Relaxed structures from a DFT study of N on O's site in amorphous InGaZnO4 of low density (5.53 g/cm³)

They can include metastable forms and reference structures, such as a clean host or a free molecule. Learned potentials proposed many of the starting structures, and made any amorphous part.

A periodic cell (Ga24In24NO95Zn24, charge +1), relaxed in r2SCAN:
168
Lattice="13.1425 0 0 0 13.1425 0 0 0 13.1425" pbc="T T T"
O 5.512 10.912 0.027
O 3.705 0.224 0.057
Zn 5.221 4.56 0.248
O 11.169 0.974 0.369
Zn 7.436 2.167 0.352
Zn 9.928 7.18 0.367
O 3.353 5.219 0.629
O 11.835 7.377 0.558
Ga 8.486 9.79 0.793
Ga 6.64 12.227 0.806
O 11.245 4.176 0.867
O 4.201 8.033 0.883
Ga 2.332 8.626 1.034
O 7.085 8.543 1.052
Ga 5.406 9.397 1.102
O 2.801 10.403 1.118
O 0.881 0.003 1.214
In 12.77 5.518 1.244
In 11.826 9.647 1.165
Zn 2.33 3.587 1.274
O 8.085 11.383 1.435
Ga 12.239 0.285 1.64
O 5.826 5.827 1.617
O 9.9 8.994 1.738
Zn 3.935 0.828 1.857
In 9.377 4.168 1.873
O 8.93 6.254 1.871
Ga 3.975 6.437 1.916
Ga 7.2 6.923 2.031
O 11.874 11.621 2.092
O 5.899 0.129 2.214
O 8.021 2.475 2.202
O 3.806 2.684 2.21
O 0.509 9.373 2.184
In 1.516 11.469 2.285
O 2.327 7.466 2.546
O 0.947 4.132 2.565
O 5.364 10.108 2.787
O 12.096 1.526 3.027
O 12.901 6.416 3.211
O 3.252 12.682 3.261
Ga 0.742 7.997 3.438
O 3.95 5.393 3.508
In 6.884 1.577 3.619
In 9.412 8.324 3.629
In 5.149 11.892 3.724
Ga 3.975 3.533 3.791
O 10.19 4 3.771
N 7.318 7.763 3.833
Ga 1.184 5.207 4.112
O 0.773 11.853 4.143
In 10.36 1.938 4.181
In 0.145 2.656 4.24
In 11.906 11.419 4.245
Zn 5.923 9.035 4.261
O 10.854 9.655 4.322
Zn 11.407 5.392 4.388
O 5.51 2.932 4.615
O 2.346 3.501 4.767
O 7.117 6.717 4.841
O 10.796 13.036 4.859
O 6.036 0.179 4.983
O 10.365 6.945 5.009
O 8.516 1.486 5.06
O 12.948 4.502 5.14
Ga 3.886 6.404 5.059
O 4.4 8.147 5.095
In 2.281 12.936 5.138
O 2.064 6.357 5.231
O 0.324 8.475 5.169
O 5.4 10.659 5.501
O 0.896 1.313 5.764
Zn 8.761 6.247 5.807
O 7.981 11.357 5.768
Zn 9.152 12.791 5.849
O 11.527 2.332 5.907
In 11.554 8.604 5.962
O 3.519 1.312 6.093
Zn 6.021 4.14 6.162
Ga 5.322 1.316 6.273
Ga 2.238 2.58 6.398
O 4.859 5.601 6.366
In 3.795 9.666 6.447
O 2.785 11.487 6.446
Zn 8.334 2.686 6.55
O 7.938 4.678 6.5
Zn 1.298 7.469 6.586
O 12.454 11.453 6.579
In 12.083 0.43 6.673
Ga 6.417 11.741 6.685
Zn 8.293 9.807 6.907
In 6.177 7.089 7.096
O 8.258 7.799 7.147
O 6.431 2.48 7.159
O 10.157 9.585 7.257
Zn 1.086 10.929 7.284
O 2.002 9.123 7.394
Zn 11.566 3.289 7.573
O 10.108 12.943 7.604
O 5.531 13.1 7.606
O 11.736 7.683 7.829
O 4.871 8.51 7.917
O 2.15 3.359 7.976
Zn 10.981 11.177 8.014
O 9.529 3.052 8.056
O 6.981 10.657 8.119
Ga 9.85 7.938 8.344
O 1.306 6.763 8.413
O 12.133 1.421 8.569
O 12.369 4.591 8.643
In 8.191 4.767 8.607
Zn 1.167 4.852 8.742
O 6.504 5.984 8.816
O 9.746 6.123 8.931
O 1.157 11.895 8.952
In 9.719 1.242 9.079
Ga 5.941 0.883 9.187
Ga 13.002 7.684 9.152
In 2.716 8.567 9.318
In 5.759 9.745 9.438
O 7.695 0.7 9.621
Zn 3.049 2.785 9.633
O 5.007 2.52 9.691
O 3.829 10.362 9.665
Ga 11.252 5.424 9.822
O 11.502 10.757 9.765
In 3.013 12.324 9.76
O 9.454 8.796 9.932
Ga 0.073 1.208 10.024
O 0.777 8.982 10.09
O 1.966 1.21 10.235
Zn 5.474 6.662 10.316
O 7.628 3.939 10.45
O 4.861 13.078 10.399
O 2.14 4.39 10.511
O 3.638 7.236 10.514
O 12.173 6.849 10.555
O 6.534 8.34 10.729
In 0.247 10.972 10.675
Ga 5.854 3.647 10.86
O 10.433 4.357 11.04
O 9.985 1.296 11.104
O 12.72 2.661 11.138
Ga 10.367 10.113 11.1
Ga 8.27 8.047 11.15
O 12.886 13.011 11.319
Zn 8.331 13.118 11.319
O 5.113 5.178 11.511
O 2.132 11.693 11.637
Ga 8.757 4.723 11.676
O 9.593 11.703 11.675
Ga 0.968 3.647 11.758
In 2.654 6.105 11.931
Zn 11.032 12.937 11.963
Zn 5.095 0.954 12.062
O 8.659 6.497 12.079
Zn 12.913 7.878 12.072
O 12.027 9.861 12.22
In 10.961 2.773 12.392
O 9.201 9.109 12.386
In 1.648 0.507 12.46
O 5.755 2.803 12.585
O 7 0.398 12.695
O 0.739 5.219 12.668
O 1.607 7.845 12.708
Zn 3.656 11.384 12.792
O 1.829 2.527 12.918
O 8.787 3.514 13.056

A periodic cell (Ga24In24NO95Zn24, charge +1), relaxed in HSE06:
168
Lattice="13.1425 0 0 0 13.1425 0 0 0 13.1425" pbc="T T T"
O 5.505 10.918 0.047
O 3.689 0.227 0.067
Zn 5.232 4.587 0.22
Zn 7.428 2.17 0.349
O 11.177 0.977 0.364
Zn 9.921 7.162 0.372
O 3.359 5.234 0.602
O 11.828 7.362 0.562
Ga 8.489 9.784 0.804
Ga 6.638 12.225 0.829
O 11.239 4.167 0.863
O 4.203 8.054 0.91
Ga 2.334 8.617 1.027
O 7.086 8.546 1.064
Ga 5.417 9.408 1.119
O 2.77 10.394 1.135
In 12.757 5.504 1.235
In 11.812 9.655 1.167
O 0.857 13.113 1.207
Zn 2.332 3.594 1.255
O 8.09 11.38 1.429
Ga 12.224 0.281 1.647
O 5.824 5.846 1.607
O 8.911 6.222 1.844
O 9.902 8.998 1.76
Zn 3.934 0.826 1.871
In 9.373 4.152 1.864
Ga 3.975 6.439 1.9
Ga 7.207 6.923 2.037
O 11.837 11.624 2.102
O 5.899 0.134 2.225
O 7.991 2.501 2.195
O 3.784 2.684 2.207
O 0.467 9.382 2.201
In 1.499 11.461 2.294
O 2.301 7.466 2.529
O 0.952 4.128 2.56
O 5.398 10.151 2.787
O 12.1 1.524 3.036
O 12.9 6.404 3.191
O 3.252 12.671 3.272
Ga 0.721 7.992 3.427
O 3.95 5.411 3.493
In 6.889 1.599 3.621
In 9.404 8.375 3.653
In 5.152 11.913 3.744
Ga 3.975 3.551 3.77
O 10.194 3.988 3.75
N 7.338 7.777 3.832
Ga 1.18 5.209 4.1
O 0.756 11.86 4.134
In 10.388 1.95 4.208
In 0.172 2.659 4.21
Zn 5.915 9.043 4.245
In 11.895 11.432 4.244
Zn 11.404 5.392 4.36
O 10.825 9.688 4.373
O 5.52 2.967 4.571
O 2.36 3.508 4.759
O 7.14 6.763 4.841
O 10.804 13.043 4.868
O 6.044 0.207 4.971
O 8.532 1.506 5.045
Ga 3.885 6.429 5.039
O 10.366 6.963 4.986
O 4.358 8.181 5.035
O 12.944 4.487 5.105
In 2.27 12.934 5.129
O 2.066 6.352 5.218
O 0.295 8.448 5.163
O 5.404 10.679 5.512
O 0.911 1.325 5.731
Zn 8.768 6.271 5.811
O 7.987 11.37 5.813
O 11.538 2.329 5.924
Zn 9.155 12.809 5.85
In 11.542 8.59 5.967
O 3.527 1.304 6.076
Zn 6.032 4.163 6.115
Ga 5.326 1.313 6.275
O 4.89 5.645 6.329
Ga 2.252 2.577 6.378
In 3.8 9.661 6.425
O 2.776 11.466 6.397
Zn 8.324 2.701 6.543
O 7.952 4.697 6.506
Zn 1.304 7.466 6.577
O 12.472 11.488 6.597
In 12.081 0.439 6.676
Ga 6.418 11.729 6.712
Zn 8.316 9.834 6.97
O 6.419 2.506 7.116
In 6.204 7.087 7.109
O 8.272 7.807 7.166
O 10.179 9.583 7.282
Zn 1.106 10.929 7.286
O 2.032 9.11 7.392
Zn 11.559 3.26 7.612
O 10.112 12.956 7.617
O 5.549 13.109 7.607
O 11.734 7.678 7.832
O 4.911 8.526 7.873
O 2.17 3.354 7.957
Zn 11.004 11.188 8.023
O 9.512 3.035 8.066
O 6.977 10.669 8.159
O 1.297 6.757 8.403
Ga 9.861 7.934 8.362
O 12.162 1.412 8.565
In 8.196 4.774 8.605
O 12.37 4.586 8.652
Zn 1.173 4.84 8.73
O 6.509 5.978 8.809
O 9.752 6.114 8.937
O 1.194 11.856 8.971
In 9.681 1.232 9.083
Ga 13.003 7.669 9.15
Ga 5.929 0.854 9.21
In 2.7 8.573 9.325
In 5.753 9.72 9.432
O 7.681 0.682 9.639
Zn 3.045 2.772 9.623
O 5.014 2.497 9.694
O 3.837 10.335 9.68
Ga 11.257 5.418 9.829
O 11.505 10.76 9.784
In 3.013 12.295 9.805
Ga 0.075 1.207 10.033
O 9.463 8.787 9.95
O 0.768 8.982 10.074
O 1.963 1.199 10.244
Zn 5.465 6.655 10.309
O 7.636 3.945 10.438
O 4.846 13.063 10.412
O 2.13 4.379 10.515
O 3.614 7.216 10.493
O 12.183 6.84 10.555
O 6.54 8.332 10.715
In 0.246 10.967 10.673
Ga 5.869 3.632 10.848
O 10.442 4.355 11.048
O 9.985 1.288 11.092
O 12.715 2.652 11.147
Ga 10.369 10.109 11.11
Ga 8.27 8.044 11.16
O 12.892 13.002 11.314
Zn 8.329 13.102 11.338
O 5.129 5.162 11.485
Ga 8.766 4.713 11.671
O 2.121 11.684 11.659
O 9.6 11.694 11.68
Ga 0.965 3.633 11.759
In 2.629 6.101 11.917
Zn 11.035 12.939 11.957
Zn 5.091 0.947 12.081
O 8.665 6.487 12.062
Zn 12.899 7.874 12.084
O 12.021 9.852 12.234
In 10.956 2.765 12.389
O 9.197 9.101 12.4
In 1.634 0.496 12.47
O 5.76 2.805 12.573
O 6.995 0.388 12.71
O 0.746 5.2 12.682
O 1.609 7.841 12.7
Zn 3.642 11.388 12.834
O 1.806 2.508 12.921
O 8.796 3.502 13.044

A periodic cell (Ga24In24NO95Zn24, net moment 1 μB), relaxed in r2SCAN:
168
Lattice="13.1425 0 0 0 13.1425 0 0 0 13.1425" pbc="T T T"
O 3.689 0.094 0.09
O 5.394 10.772 0.211
Zn 7.474 2.136 0.287
Zn 9.927 7.224 0.293
O 11.279 1.058 0.416
O 11.806 7.468 0.413
O 3.407 5.122 0.54
O 11.245 4.284 0.839
Ga 8.321 9.649 0.928
Ga 6.582 12.114 0.871
In 11.72 9.818 1.127
O 6.04 5.43 1.188
O 6.889 8.434 1.181
Zn 2.258 3.605 1.26
In 12.747 5.695 1.293
O 3.948 7.861 1.271
Ga 2.065 8.414 1.28
O 2.857 10.167 1.268
O 0.914 13.035 1.26
Ga 5.142 9.31 1.375
O 7.988 11.264 1.561
Ga 12.312 0.338 1.721
O 9.878 8.97 1.694
Ga 4.406 6.143 1.821
Zn 3.944 0.712 1.894
In 9.413 4.171 1.865
O 8.871 6.281 1.964
Ga 7.069 6.735 1.957
O 8.072 2.46 2.124
O 0.424 9.425 2.139
O 3.694 2.567 2.163
O 11.75 11.722 2.153
O 5.895 0.069 2.255
In 1.629 11.403 2.348
O 0.95 4.311 2.521
O 1.347 7.049 2.566
O 11.812 6.775 3.021
O 12.322 1.618 3.085
O 5.379 9.986 3.057
O 3.686 5.252 3.328
O 5.666 6.949 3.26
O 3.328 12.577 3.327
In 9.921 7.798 3.418
Ga 13.122 8.096 3.455
In 6.966 1.576 3.563
Ga 3.956 3.414 3.735
O 10.279 4.012 3.755
Ga 1.655 5.562 3.86
In 5.269 11.856 3.861
O 11.37 9.384 4.092
In 10.545 1.974 4.156
In 0.296 2.969 4.242
Zn 6.286 8.754 4.201
O 0.826 11.776 4.18
In 11.945 11.385 4.282
O 5.596 3.002 4.424
N 8.003 7.926 4.387
Zn 11.467 5.4 4.534
Ga 4.37 6.551 4.727
O 2.402 3.425 4.773
O 0.145 4.956 4.934
O 10.897 13.071 4.886
O 6.165 0.266 4.973
O 8.663 1.548 4.977
O 2.562 6.601 5.128
In 2.319 12.925 5.167
O 0.289 8.183 5.265
O 10.434 6.846 5.376
O 4.923 8.194 5.536
Zn 8.512 6.601 5.742
O 5.362 10.877 5.72
O 0.964 1.307 5.784
O 11.73 2.512 5.848
Zn 9.189 12.894 5.846
O 8.024 11.445 5.919
Zn 6.194 4.142 5.967
O 3.64 1.318 6.067
O 5.152 5.641 6.1
In 11.565 8.533 6.061
Ga 5.442 1.352 6.284
Ga 2.318 2.536 6.415
Zn 8.499 2.828 6.4
O 8.064 4.836 6.357
Zn 1.546 7.381 6.527
In 3.845 9.731 6.528
In 12.181 0.504 6.644
O 2.75 11.526 6.554
O 12.439 11.466 6.589
Zn 8.209 9.78 6.889
Ga 6.476 11.782 6.862
O 6.603 2.563 7.005
O 10.1 9.589 7.196
In 5.952 7.189 7.28
O 8.064 7.857 7.316
Zn 1.057 10.902 7.308
O 2.023 9.13 7.414
O 5.604 0.049 7.649
Zn 11.598 3.315 7.601
O 10.149 13.052 7.597
O 9.574 3.106 8.005
O 2.178 3.352 7.975
O 11.697 7.802 7.998
Zn 10.929 11.217 7.969
O 4.706 8.588 8.205
O 6.978 10.66 8.272
O 1.37 6.752 8.387
Ga 9.814 7.998 8.396
O 12.197 1.477 8.541
In 8.187 4.861 8.482
O 12.379 4.666 8.614
Zn 1.184 4.844 8.75
O 6.396 5.906 8.821
O 9.708 6.192 8.995
O 1.123 11.875 8.986
In 9.691 1.315 9.093
Ga 13.074 7.648 9.152
Ga 5.933 0.825 9.278
In 2.738 8.593 9.377
O 5.016 2.469 9.528
Zn 3.056 2.783 9.642
In 5.722 9.829 9.619
O 7.697 0.717 9.692
O 11.405 10.825 9.746
Ga 11.256 5.47 9.811
In 2.953 12.309 9.846
Ga 0.089 1.222 10.027
O 9.405 8.849 9.983
O 3.793 10.375 9.983
O 0.767 8.981 10.137
O 1.987 1.187 10.249
O 7.711 3.934 10.325
Zn 5.409 6.627 10.367
O 4.856 13.001 10.44
O 2.115 4.363 10.519
O 12.283 6.792 10.566
O 3.586 7.231 10.625
Ga 5.941 3.574 10.653
In 0.16 10.983 10.667
O 6.482 8.282 10.751
O 10.453 4.383 11.017
O 9.995 1.339 11.123
O 12.71 2.683 11.107
Ga 10.286 10.18 11.115
Ga 8.218 8.056 11.18
O 5.079 5.007 11.322
O 12.877 13.041 11.322
Zn 8.347 13.133 11.373
Ga 8.764 4.725 11.621
O 2.035 11.646 11.72
Ga 0.954 3.634 11.776
O 9.615 11.765 11.774
In 2.546 6.113 11.984
Zn 12.908 7.976 12.017
Zn 11.051 13.008 12.025
Zn 5.101 0.81 12.127
O 8.649 6.495 12.086
O 11.95 9.95 12.191
O 5.835 2.631 12.363
In 10.989 2.838 12.405
O 9.026 9.172 12.421
In 1.632 0.465 12.511
O 0.734 5.174 12.735
O 7.001 0.279 12.765
O 1.551 7.848 12.779
Zn 3.553 11.212 12.834
O 1.796 2.48 12.923
O 8.799 3.527 13.014
Zn 5.084 4.252 13.123

A periodic cell (Ga24In24NO95Zn24, net moment 1 μB), relaxed in HSE06:
168
Lattice="13.1425 0 0 0 13.1425 0 0 0 13.1425" pbc="T T T"
O 3.678 0.098 0.098
O 5.388 10.773 0.239
Zn 7.466 2.14 0.292
Zn 9.919 7.212 0.291
O 11.277 1.056 0.405
O 11.797 7.408 0.401
O 3.414 5.146 0.521
O 11.235 4.251 0.84
Ga 8.34 9.648 0.934
Ga 6.582 12.112 0.892
In 11.711 9.856 1.134
Zn 2.263 3.621 1.237
O 6.035 5.449 1.189
O 6.913 8.434 1.196
In 12.722 5.665 1.27
O 3.961 7.887 1.274
Ga 2.071 8.415 1.283
O 2.804 10.175 1.293
O 0.889 13.026 1.253
Ga 5.182 9.304 1.389
O 8.004 11.266 1.541
Ga 12.298 0.353 1.725
O 9.902 8.974 1.694
Ga 4.404 6.161 1.813
Zn 3.939 0.713 1.905
In 9.41 4.158 1.863
O 8.869 6.265 1.967
Ga 7.075 6.732 1.97
O 8.049 2.477 2.128
O 0.375 9.433 2.149
O 3.677 2.569 2.157
O 11.73 11.742 2.163
O 5.892 0.066 2.268
In 1.592 11.41 2.356
O 0.951 4.338 2.499
O 1.379 7.089 2.585
O 11.823 6.788 3.012
O 12.316 1.634 3.088
O 5.414 10.014 3.054
O 3.684 5.264 3.316
O 5.661 6.956 3.255
O 3.316 12.574 3.333
In 9.939 7.81 3.415
Ga 13.132 8.093 3.451
In 6.967 1.587 3.571
Ga 3.955 3.427 3.713
O 10.285 4 3.738
Ga 1.659 5.574 3.842
In 5.251 11.866 3.873
O 11.321 9.415 4.139
In 10.558 1.984 4.186
In 0.308 2.975 4.223
Zn 6.287 8.755 4.197
O 0.796 11.802 4.168
In 11.928 11.393 4.288
O 5.598 3.023 4.389
N 8.018 7.914 4.357
Zn 11.472 5.398 4.511
Ga 4.367 6.563 4.724
O 2.405 3.413 4.753
O 0.151 4.947 4.901
O 10.902 13.078 4.898
O 6.157 0.278 4.959
O 8.67 1.559 4.974
O 2.563 6.592 5.127
In 2.301 12.928 5.155
O 0.269 8.197 5.26
O 10.446 6.845 5.359
O 4.923 8.206 5.531
Zn 8.536 6.602 5.747
O 5.357 10.89 5.726
O 0.969 1.315 5.764
O 11.741 2.512 5.857
Zn 6.191 4.15 5.941
Zn 9.196 12.905 5.859
O 8.028 11.459 5.958
O 3.636 1.307 6.061
O 5.176 5.667 6.084
In 11.551 8.521 6.063
Ga 5.434 1.338 6.284
Ga 2.323 2.533 6.397
Zn 8.481 2.83 6.41
O 8.062 4.838 6.369
Zn 1.542 7.392 6.513
In 3.853 9.73 6.526
O 2.738 11.499 6.489
In 12.19 0.512 6.642
O 12.453 11.499 6.605
Zn 8.23 9.803 6.948
Ga 6.471 11.772 6.876
O 6.58 2.568 6.977
O 10.117 9.589 7.223
In 5.962 7.197 7.272
O 8.071 7.859 7.309
Zn 1.075 10.907 7.311
O 2.048 9.125 7.414
Zn 11.593 3.282 7.636
O 10.155 13.065 7.618
O 5.613 0.05 7.65
O 9.56 3.087 8.017
O 2.199 3.356 7.952
O 11.7 7.797 7.995
Zn 10.956 11.228 7.983
O 4.716 8.583 8.195
O 6.958 10.661 8.294
O 1.359 6.751 8.371
Ga 9.825 7.996 8.409
O 12.247 1.466 8.526
In 8.185 4.88 8.481
O 12.377 4.655 8.622
Zn 1.188 4.84 8.734
O 6.405 5.925 8.809
O 9.715 6.185 8.991
O 1.161 11.844 9.004
In 9.641 1.306 9.097
Ga 13.077 7.645 9.148
Ga 5.92 0.813 9.286
In 2.738 8.593 9.371
O 5.022 2.459 9.536
Zn 3.053 2.778 9.627
In 5.714 9.805 9.62
O 7.679 0.701 9.707
Ga 11.261 5.466 9.813
O 11.425 10.801 9.76
In 2.956 12.292 9.89
Ga 0.097 1.215 10.03
O 9.405 8.839 9.994
O 3.8 10.362 9.968
O 0.775 8.976 10.127
O 1.989 1.179 10.255
O 7.714 3.948 10.314
Zn 5.396 6.625 10.353
O 4.845 13.002 10.448
O 2.106 4.354 10.514
O 12.284 6.794 10.557
O 3.562 7.215 10.61
Ga 5.953 3.561 10.652
In 0.171 10.97 10.666
O 6.481 8.284 10.758
O 10.461 4.386 11.027
O 9.99 1.333 11.109
O 12.707 2.666 11.116
Ga 10.297 10.168 11.119
Ga 8.214 8.055 11.187
O 5.097 5 11.3
O 12.886 13.025 11.312
Zn 8.339 13.112 11.389
Ga 8.77 4.718 11.618
O 2.033 11.643 11.739
Ga 0.954 3.62 11.767
O 9.625 11.755 11.756
In 2.527 6.114 11.978
Zn 12.898 7.96 12.032
Zn 11.055 13.01 12.009
Zn 5.099 0.809 12.139
O 8.646 6.488 12.073
O 11.951 9.938 12.21
O 5.836 2.636 12.362
In 10.983 2.828 12.396
O 9.029 9.162 12.428
In 1.623 0.46 12.519
O 0.741 5.156 12.734
O 6.995 0.273 12.78
O 1.548 7.836 12.792
O 1.779 2.468 12.922
Zn 3.539 11.216 12.887
O 8.799 3.525 13.011
Zn 5.1 4.286 13.103

A periodic cell (Ga24In24NO95Zn24, charge -1), relaxed in r2SCAN:
168
Lattice="13.1425 0 0 0 13.1425 0 0 0 13.1425" pbc="T T T"
O 3.7 0.088 0.092
Zn 5.348 4.396 0.121
O 5.396 10.747 0.212
Zn 7.509 2.101 0.283
Zn 9.928 7.155 0.253
O 11.269 1.037 0.406
O 11.809 7.43 0.382
O 3.521 5.121 0.567
O 11.294 4.221 0.806
Ga 8.325 9.602 0.914
Ga 6.585 12.089 0.855
O 3.971 7.873 1.075
In 11.715 9.819 1.125
O 6.926 8.376 1.196
Zn 2.328 3.631 1.256
In 12.744 5.673 1.272
Ga 2.106 8.43 1.252
O 2.824 10.191 1.291
O 0.923 13.06 1.276
Ga 5.221 9.246 1.369
O 6.13 5.468 1.518
O 8.029 11.257 1.476
Ga 12.312 0.348 1.718
O 9.9 8.994 1.687
In 9.442 4.167 1.82
O 9.005 6.232 1.789
Zn 3.936 0.686 1.904
Ga 4.405 6.203 1.891
O 8.097 2.445 2.117
O 0.399 9.427 2.139
O 5.907 0.058 2.24
O 3.676 2.525 2.201
O 11.778 11.731 2.157
Ga 7.201 6.802 2.317
In 1.588 11.405 2.364
O 0.956 4.32 2.491
O 1.422 7.087 2.568
O 11.857 6.783 3.009
O 5.468 10 3.035
O 12.317 1.618 3.087
O 5.261 7.157 3.282
O 3.323 12.559 3.345
O 3.603 5.199 3.351
In 9.912 7.768 3.372
Ga 0.021 8.088 3.441
In 6.957 1.587 3.547
O 10.303 4.008 3.724
Ga 3.921 3.398 3.759
Ga 1.674 5.567 3.837
In 5.277 11.849 3.848
N 7.874 7.566 3.982
O 11.299 9.407 4.102
In 10.539 1.98 4.16
In 0.291 2.983 4.217
Zn 6.303 8.706 4.206
O 0.821 11.755 4.212
In 11.931 11.378 4.287
O 5.566 2.979 4.458
Zn 11.467 5.414 4.518
O 2.361 3.358 4.795
Ga 4.298 6.628 4.785
O 0.149 4.968 4.905
O 10.887 13.073 4.886
O 6.162 0.278 4.958
O 8.653 1.55 4.974
O 2.51 6.617 5.165
In 2.327 12.897 5.191
O 0.272 8.231 5.255
O 10.404 6.84 5.35
Zn 8.434 6.568 5.574
O 4.97 8.251 5.635
O 5.305 10.943 5.735
O 0.95 1.251 5.825
O 11.744 2.513 5.84
Zn 9.18 12.893 5.843
O 8.001 11.451 5.909
Zn 6.154 4.168 5.972
In 11.523 8.529 6.024
O 3.627 1.297 6.099
O 5.122 5.674 6.114
Ga 5.434 1.374 6.261
O 8.035 4.827 6.338
Ga 2.281 2.492 6.441
Zn 8.465 2.833 6.388
Zn 1.496 7.415 6.543
In 12.176 0.496 6.648
In 3.848 9.76 6.596
O 2.733 11.542 6.63
O 12.424 11.461 6.604
Zn 8.185 9.786 6.878
Ga 6.46 11.806 6.86
O 6.575 2.586 7.017
O 8.058 7.847 7.199
O 10.075 9.595 7.186
In 5.957 7.212 7.301
Zn 1.031 10.903 7.34
O 2.011 9.138 7.444
Zn 11.601 3.314 7.59
O 10.138 13.044 7.597
O 5.616 0.086 7.651
O 9.576 3.099 7.976
O 2.167 3.336 7.99
O 11.695 7.813 7.968
Zn 10.918 11.204 7.974
Ga 9.794 7.985 8.344
O 4.692 8.59 8.267
O 6.948 10.659 8.258
O 1.358 6.758 8.399
O 12.188 1.471 8.549
In 8.176 4.858 8.454
O 12.393 4.664 8.597
Zn 1.2 4.849 8.769
O 6.421 5.941 8.842
O 9.713 6.18 8.936
O 1.104 11.886 9.015
In 9.687 1.322 9.082
Ga 13.053 7.662 9.144
Ga 5.931 0.863 9.281
In 2.733 8.575 9.404
O 5.019 2.508 9.584
In 5.711 9.861 9.646
O 7.696 0.718 9.685
Zn 3.06 2.778 9.653
O 11.411 10.798 9.744
Ga 11.25 5.467 9.777
O 9.384 8.844 9.932
In 2.946 12.313 9.863
Ga 0.093 1.213 10.027
O 3.776 10.381 10.013
O 0.759 8.976 10.146
O 1.991 1.183 10.254
O 7.72 3.885 10.281
Zn 5.444 6.666 10.391
O 4.851 13.035 10.441
O 2.162 4.367 10.527
O 12.251 6.798 10.547
O 3.599 7.191 10.618
Ga 5.955 3.594 10.72
In 0.156 10.98 10.689
O 6.487 8.327 10.771
O 10.464 4.34 10.959
O 10.008 1.318 11.106
O 12.751 2.688 11.107
Ga 8.227 8.04 11.148
Ga 10.281 10.151 11.103
O 12.876 13.044 11.333
O 5.271 5.093 11.449
Zn 8.341 13.115 11.357
Ga 8.776 4.684 11.572
O 2.033 11.649 11.743
O 9.607 11.747 11.737
Ga 0.996 3.641 11.781
O 8.683 6.461 11.97
Zn 12.912 7.957 12.01
Zn 11.042 12.98 12.021
Zn 5.101 0.846 12.143
In 2.619 6.129 12.056
O 11.95 9.953 12.191
O 5.851 2.668 12.425
In 11.01 2.813 12.373
O 9.053 9.134 12.398
In 1.642 0.472 12.525
O 6.995 0.27 12.748
O 0.801 5.18 12.749
O 1.553 7.86 12.763
O 1.825 2.485 12.933
Zn 3.556 11.198 12.862
O 8.822 3.493 12.974
